Relaxed structures from a DFT study of C on O's site next to Sr on Hf's site in HfO2 (P21/c); at a 3-fold site of O

They can include metastable forms, forms that only their symmetry keeps from distorting, and reference structures, such as a clean host or a free molecule. Many lattices were held, and may come from another functional. Learned potentials proposed many of the starting structures, and made any amorphous part.

A supercell with the defect (1 C, 31 Hf, 63 O and 1 Sr atoms, charge +4), relaxed in HSE06:
96
Lattice="1.7293 0 -10.4475 9.3624 0 5.2101 -5.1136 -10.3633 0.0068" pbc="T T T"
Hf 0.464 -2.477 -9.309
Hf -2.674 -10.115 -8.942
O -0.86 -6.138 -8.596
C 3.869 -2.883 -8.346
O 4.15 -1.634 -8.313
O 0.99 -9.135 -7.968
O 1.074 -3.82 -7.775
O 1.345 -6.691 -7.708
O 1.527 -1.29 -7.694
O 3.652 -3.621 -7.333
O -1.687 -9.517 -7.203
Hf 0.007 -5.397 -6.756
Hf 5.258 -5.323 -6.586
Hf 5.107 -0.206 -6.646
Hf -2.826 -7.994 -6.354
Hf 2.14 -7.978 -6.325
O 3.765 -6.579 -6.294
Hf 7.377 -2.767 -6.302
Hf 2.027 -2.697 -6.152
O -1.206 -6.893 -5.987
O 3.768 -1.493 -5.795
O 5.662 -9.075 -5.354
O 0.634 -9.118 -5.328
O 5.803 -3.871 -5.313
O 0.58 -3.912 -5.234
O 1.097 -6.425 -5.098
O 6.156 -6.429 -5.137
O 1.046 -1.256 -5.054
O 6.23 -1.26 -5.127
O 3.038 -3.645 -4.604
O -2.119 -8.749 -4.508
O 2.95 -8.592 -4.472
O 8.105 -3.49 -4.434
Hf -0.46 -7.548 -4.128
Hf 4.622 -7.531 -4.119
Hf 4.645 -2.368 -4.132
Hf -3.273 -10.192 -3.675
Hf 1.8 -10.128 -3.695
Hf 1.726 -4.956 -3.675
Hf 6.904 -4.966 -3.672
O -1.699 -6.127 -3.358
O 8.608 -0.87 -3.435
O 3.409 -6.122 -3.327
O 3.378 -1.068 -3.228
O 5.282 -8.992 -2.77
O 0.212 -9.024 -2.729
O 5.322 -3.858 -2.732
O 0.172 -3.843 -2.702
O 0.662 -6.481 -2.506
O 5.764 -6.523 -2.529
O 0.639 -1.343 -2.464
O 5.811 -1.319 -2.546
O -2.524 -9.437 -1.88
O 2.535 -9.41 -1.799
O 7.639 -4.331 -1.827
O 2.553 -4.169 -1.83
Hf 4.215 -5.387 -1.551
Hf 9.279 -0.231 -1.561
Hf -0.938 -5.396 -1.493
Hf 4.266 -0.21 -1.532
Hf 6.519 -2.813 -1.185
Hf -3.792 -8.074 -1.111
Hf 1.268 -7.934 -1.093
Hf 1.29 -2.745 -1.128
O -2.304 -6.825 -0.772
O 8.199 -1.757 -0.83
O 3.062 -1.59 -0.572
O 2.89 -6.624 -0.517
O 4.906 -9.112 -0.174
O -0.173 -3.869 -0.151
O 4.91 -3.92 -0.157
O -0.195 -9.144 -0.107
O -0.017 -6.622 -0.053
O 5.39 -6.475 0.047
O 5.547 -1.209 0.032
O 0.271 -1.264 0.156
O -3.046 -8.861 0.68
O 7.117 -3.438 0.804
O 2.038 -8.437 0.901
Hf 3.942 -7.741 0.942
O 2.23 -3.433 0.95
Hf 4.205 -2.353 0.94
Hf -1.451 -7.623 1.073
Hf 8.836 -2.385 1.127
Hf 0.92 -10.053 1.535
Sr 1.115 -5.457 1.477
Hf 6.031 -5.002 1.498
O 7.72 -0.815 1.798
O 4.513 -9.081 2.463
O 4.455 -3.857 2.465
O 4.584 -6.495 2.566
O 4.91 -1.294 2.662
O 1.643 -9.426 3.405
O 6.698 -4.332 3.394
Hf 8.428 -0.211 3.686
O 7.325 -1.717 4.424

A supercell with the defect (1 C, 31 Hf, 63 O and 1 Sr atoms, charge +4), relaxed in PBEsol:
96
Lattice="1.7293 0 -10.4475 9.3624 0 5.2101 -5.1136 -10.3633 0.0068" pbc="T T T"
Hf 0.473 -2.474 -9.31
Hf -2.68 -10.112 -8.944
O -0.849 -6.123 -8.609
C 3.875 -2.881 -8.344
O 4.159 -1.618 -8.311
O 0.98 -9.131 -7.959
O 1.083 -3.828 -7.78
O 1.36 -6.691 -7.716
O 1.54 -1.299 -7.704
O 3.662 -3.631 -7.323
O -1.691 -9.524 -7.196
Hf 0.016 -5.402 -6.756
Hf 5.257 -5.322 -6.586
Hf 5.11 -0.214 -6.649
Hf -2.831 -8.002 -6.359
Hf 2.133 -7.987 -6.322
O 3.774 -6.598 -6.267
Hf 7.369 -2.77 -6.304
Hf 2.027 -2.707 -6.156
O -1.196 -6.906 -6.005
O 3.765 -1.498 -5.801
O 5.651 -9.073 -5.351
O 0.625 -9.122 -5.317
O 5.797 -3.871 -5.301
O 0.57 -3.916 -5.234
O 1.105 -6.425 -5.105
O 6.179 -6.427 -5.141
O 1.049 -1.251 -5.065
O 6.236 -1.262 -5.126
O 3.042 -3.648 -4.601
O -2.123 -8.736 -4.497
O 2.943 -8.589 -4.457
O 8.097 -3.473 -4.418
Hf -0.453 -7.544 -4.13
Hf 4.625 -7.522 -4.131
Hf 4.65 -2.363 -4.129
Hf -3.282 -10.185 -3.676
Hf 1.796 -10.125 -3.694
Hf 1.721 -4.951 -3.676
Hf 6.899 -4.96 -3.673
O -1.69 -6.107 -3.378
O 8.618 -0.862 -3.449
O 3.407 -6.118 -3.334
O 3.375 -1.065 -3.232
O 5.271 -8.99 -2.762
O 0.203 -9.022 -2.722
O 5.311 -3.857 -2.724
O 0.162 -3.841 -2.699
O 0.669 -6.483 -2.511
O 5.772 -6.525 -2.537
O 0.646 -1.343 -2.479
O 5.816 -1.321 -2.549
O -2.53 -9.442 -1.87
O 2.529 -9.424 -1.783
O 7.632 -4.347 -1.808
O 2.554 -4.173 -1.828
Hf 4.222 -5.396 -1.552
Hf 9.288 -0.238 -1.561
Hf -0.934 -5.396 -1.496
Hf 4.271 -0.211 -1.532
Hf 6.509 -2.819 -1.183
Hf 1.266 -7.937 -1.094
Hf 1.289 -2.748 -1.13
O -2.295 -6.829 -0.786
O 8.204 -1.773 -0.843
O 3.06 -1.592 -0.579
O 2.884 -6.626 -0.524
O 4.903 -9.117 -0.167
O 4.9 -3.926 -0.151
O -0.205 -9.137 -0.099
O -0.012 -6.615 -0.056
O -0.175 -3.875 -0.146
O 5.392 -6.471 0.041
O 5.555 -1.196 0.026
O 0.278 -1.259 0.141
O -3.047 -8.855 0.686
O 7.1 -3.415 0.822
O 2.026 -8.414 0.92
Hf 3.942 -7.735 0.944
O 2.227 -3.431 0.937
Hf 4.207 -2.346 0.941
Hf -1.445 -7.619 1.071
Hf 8.839 -2.378 1.126
Hf 0.916 -10.046 1.536
Sr 1.118 -5.453 1.47
Hf 6.021 -4.999 1.498
O 7.727 -0.798 1.782
O 4.499 -9.079 2.47
O 4.444 -3.848 2.474
O 4.597 -6.494 2.565
O 4.921 -1.291 2.665
O 1.641 -9.437 3.419
O 6.683 -4.351 3.41
Hf 8.438 -0.215 3.687
Hf 5.563 -8.07 4.098
O 7.336 -1.737 4.409

A supercell with the defect (1 C, 31 Hf, 63 O and 1 Sr atoms, charge +4), relaxed in RPBE:
96
Lattice="1.7293 0 -10.4475 9.3624 0 5.2101 -5.1136 -10.3633 0.0068" pbc="T T T"
Hf 0.485 -2.491 -9.308
Hf -2.676 -10.117 -8.946
O -0.844 -6.114 -8.627
C 3.87 -2.901 -8.352
O 4.144 -1.632 -8.316
O 0.962 -9.129 -7.962
O 1.084 -3.836 -7.78
O 1.376 -6.684 -7.728
O 1.548 -1.305 -7.704
O 3.66 -3.651 -7.324
O -1.692 -9.524 -7.197
Hf 0.022 -5.397 -6.762
Hf 5.107 -0.21 -6.65
Hf 5.248 -5.307 -6.586
Hf -2.83 -8.001 -6.361
Hf 2.127 -7.982 -6.324
O 3.77 -6.598 -6.293
Hf 7.37 -2.762 -6.308
Hf 2.024 -2.715 -6.159
O -1.181 -6.923 -6.024
O 3.751 -1.482 -5.791
O 5.638 -9.07 -5.351
O 0.614 -9.123 -5.315
O 5.79 -3.865 -5.297
O 0.555 -3.917 -5.227
O 1.118 -6.422 -5.109
O 6.186 -6.427 -5.147
O 1.051 -1.254 -5.066
O 6.246 -1.262 -5.132
O 3.058 -3.682 -4.625
O -2.121 -8.744 -4.494
O 2.93 -8.577 -4.442
O 8.086 -3.452 -4.392
Hf -0.454 -7.545 -4.13
Hf 4.624 -7.527 -4.132
Hf 4.645 -2.368 -4.13
Hf -3.284 -10.194 -3.677
Hf 1.799 -10.131 -3.697
Hf 1.721 -4.95 -3.676
Hf 6.898 -4.963 -3.674
O 8.636 -0.842 -3.479
O -1.681 -6.091 -3.397
O 3.401 -6.128 -3.331
O 3.353 -1.101 -3.211
O 5.261 -8.992 -2.757
O 0.194 -9.021 -2.722
O 5.299 -3.857 -2.724
O 0.147 -3.84 -2.693
O 5.824 -1.32 -2.556
O 0.678 -6.481 -2.511
O 5.781 -6.527 -2.542
O 0.651 -1.341 -2.48
O -2.527 -9.431 -1.875
O 7.611 -4.375 -1.778
O 2.565 -4.155 -1.837
O 2.522 -9.427 -1.75
Hf 4.225 -5.393 -1.555
Hf 9.29 -0.238 -1.563
Hf -0.933 -5.379 -1.486
Hf 4.268 -0.205 -1.532
Hf 6.507 -2.816 -1.187
Hf 1.264 -7.924 -1.097
Hf 1.294 -2.744 -1.126
O 8.219 -1.799 -0.873
O -2.287 -6.834 -0.804
O 3.047 -1.566 -0.555
O 2.875 -6.601 -0.511
O 4.892 -9.122 -0.165
O 4.886 -3.928 -0.152
O -0.208 -9.127 -0.099
O -0.006 -6.594 -0.05
O -0.167 -3.881 -0.13
O 5.402 -6.476 0.039
O 5.566 -1.185 0.019
O 0.287 -1.257 0.139
O -3.042 -8.865 0.682
Hf 3.936 -7.736 0.949
O 2.228 -3.459 0.931
O 7.069 -3.382 0.858
Hf 4.211 -2.339 0.943
O 1.99 -8.341 0.982
Hf -1.442 -7.616 1.068
Hf 8.832 -2.377 1.129
Hf 0.919 -10.036 1.534
Sr 1.224 -5.544 1.475
Hf 6.016 -5.005 1.5
O 7.757 -0.745 1.737
O 4.489 -9.075 2.475
O 4.432 -3.842 2.476
O 4.587 -6.486 2.556
O 4.935 -1.284 2.66
O 1.619 -9.463 3.449
O 6.655 -4.379 3.438
Hf 8.438 -0.209 3.688
Hf 5.56 -8.06 4.095
O 7.363 -1.771 4.365

A supercell with the defect (1 C, 31 Hf, 63 O and 1 Sr atoms, charge +4), relaxed in r2SCAN:
96
Lattice="1.7293 0 -10.4475 9.3624 0 5.2101 -5.1136 -10.3633 0.0068" pbc="T T T"
Hf 0.472 -2.481 -9.309
Hf -2.671 -10.118 -8.942
O -0.854 -6.129 -8.609
C 3.863 -2.874 -8.349
O 4.145 -1.618 -8.316
O 0.978 -9.136 -7.967
O 1.081 -3.828 -7.779
O 1.356 -6.693 -7.715
O 1.537 -1.297 -7.697
O 3.66 -3.619 -7.331
O -1.689 -9.52 -7.197
Hf 0.014 -5.398 -6.758
Hf 5.254 -5.313 -6.588
Hf 5.108 -0.208 -6.649
Hf -2.829 -7.997 -6.357
Hf 2.135 -7.981 -6.324
O 3.767 -6.587 -6.293
Hf 7.374 -2.764 -6.303
Hf 2.028 -2.705 -6.156
O -1.196 -6.903 -6.002
O 3.765 -1.493 -5.796
O 5.652 -9.073 -5.352
O 0.626 -9.119 -5.322
O 5.797 -3.867 -5.307
O 0.571 -3.914 -5.234
O 1.107 -6.426 -5.103
O 6.168 -6.427 -5.142
O 1.051 -1.256 -5.059
O 6.238 -1.26 -5.128
O 3.045 -3.656 -4.608
O -2.12 -8.746 -4.5
O 2.944 -8.588 -4.46
O 8.098 -3.477 -4.418
Hf -0.456 -7.549 -4.13
Hf 4.626 -7.531 -4.124
Hf 4.649 -2.368 -4.13
Hf -3.279 -10.193 -3.676
Hf 1.799 -10.129 -3.696
Hf 1.723 -4.957 -3.677
Hf 6.9 -4.965 -3.673
O -1.692 -6.115 -3.373
O 8.618 -0.862 -3.449
O 3.409 -6.122 -3.331
O 3.373 -1.075 -3.226
O 5.275 -8.994 -2.763
O 0.204 -9.023 -2.725
O 5.312 -3.858 -2.728
O 0.163 -3.844 -2.7
O 0.672 -6.482 -2.509
O 5.773 -6.524 -2.533
O 0.646 -1.341 -2.471
O 5.818 -1.319 -2.548
O -2.528 -9.436 -1.874
O 2.531 -9.416 -1.781
O 7.632 -4.345 -1.81
O 2.556 -4.167 -1.829
Hf 4.221 -5.389 -1.551
Hf 9.287 -0.233 -1.56
Hf -0.935 -5.391 -1.491
Hf 4.268 -0.206 -1.532
Hf 6.514 -2.813 -1.184
Hf 1.266 -7.931 -1.094
Hf 1.291 -2.745 -1.127
O -2.298 -6.827 -0.785
O 8.205 -1.769 -0.844
O 3.058 -1.584 -0.572
O 2.885 -6.615 -0.514
O 4.9 -9.116 -0.169
O 4.9 -3.922 -0.153
O -0.202 -9.138 -0.103
O -0.012 -6.614 -0.053
O -0.176 -3.874 -0.145
O 5.396 -6.475 0.045
O 5.553 -1.202 0.03
O 0.278 -1.262 0.149
O -3.046 -8.859 0.683
O 7.104 -3.421 0.821
O 2.022 -8.407 0.928
Hf 3.941 -7.739 0.947
O 2.218 -3.425 0.941
Hf 4.204 -2.349 0.942
Hf -1.446 -7.621 1.071
Hf 8.838 -2.383 1.127
Hf 0.918 -10.05 1.534
Sr 1.157 -5.483 1.476
Hf 6.025 -5.004 1.497
O 7.731 -0.795 1.778
O 4.5 -9.081 2.468
O 4.443 -3.855 2.466
O 4.592 -6.493 2.566
O 4.919 -1.295 2.662
O 1.635 -9.44 3.42
O 6.685 -4.346 3.408
Hf 8.434 -0.209 3.687
Hf 5.563 -8.066 4.097
O 7.338 -1.734 4.406
